Relaxed crystal structures

Ca2ZnAs2 (Cmc21), relaxed in r2SCAN+rVV10:
{"group": "Cmc2_1", "cell": {"a": 4.179, "b": 15.834, "c": 7.068}, "sites": [["Ca", "4a", 0, 0.2963, 0.58], ["Ca", "4a", 0, 0.4703, 0.2493], ["Zn", "4a", 0, 0.0938, 0.4039], ["As", "4a", 0, 0.0642, 0.0398], ["As", "4a", 0, 0.3293, -0.0071]]}

Ca3SbAs (Pnma), relaxed in r2SCAN+rVV10:
{"group": "Pnma", "cell": {"a": 7.931, "b": 10.628, "c": 7.49}, "sites": [["Sb", "4c", 0.0717, 0.25, 0.9785], ["As", "4b", 0, 0, 0.5], ["Ca", "4c", 0.4424, 0.25, 0.1256], ["Ca", "8d", 0.306, 0.0622, 0.6905]]}

LiCaAs (P-62m), relaxed in r2SCAN+rVV10:
{"group": "P-62m", "cell": {"a": 7.117, "c": 4.236}, "sites": [["Ca", "3g", 0.5782, 0, 0.5], ["Li", "3f", 0.2363, 0, 0], ["As", "1b", 0, 0, 0.5], ["As", "2c", "1/3", "2/3", 0]]}

Ca5Al2As6 (Pbam), relaxed in r2SCAN+rVV10:
{"group": "Pbam", "cell": {"a": 11.322, "b": 13.106, "c": 4.141}, "sites": [["Ca", "4g", 0.0899, 0.2512, 0], ["Ca", "4g", 0.3237, 0.0114, 0], ["Ca", "2a", 0, 0, 0], ["Al", "4h", 0.3295, 0.2125, 0.5], ["As", "4h", 0.1578, 0.0985, 0.5], ["As", "4h", 0.0182, 0.406, 0.5], ["As", "4g", 0.3396, 0.3176, 0]]}

LiCaAs (P63/mmc), relaxed in r2SCAN+rVV10:
{"group": "P6_3/mmc", "cell": {"a": 4.351, "c": 7.479}, "sites": [["Li", "2c", "1/3", "2/3", 0.25], ["Ca", "2a", 0, 0, 0], ["As", "2d", "1/3", "2/3", 0.75]]}

LiCaAs (P4/nmm), relaxed in r2SCAN+rVV10:
{"group": "P4/nmm", "origin": 2, "cell": {"a": 4.232, "c": 6.865}, "sites": [["Li", "2a", 0.75, 0.25, 0], ["Ca", "2c", 0.25, 0.25, 0.6689], ["As", "2c", 0.25, 0.25, 0.2327]]}

LiCaAs (P63mc), relaxed in r2SCAN+rVV10:
{"group": "P6_3mc", "cell": {"a": 8.763, "c": 7.269}, "sites": [["Ca", "2a", 0, 0, 0], ["Ca", "6c", 0.4816, 0.5184, -0.0157], ["Li", "2b", "1/3", "2/3", 0.6338], ["Li", "6c", 0.1668, 0.8332, 0.292], ["As", "2b", "1/3", "2/3", 0.2562], ["As", "6c", 0.8328, 0.1672, 0.2181]]}
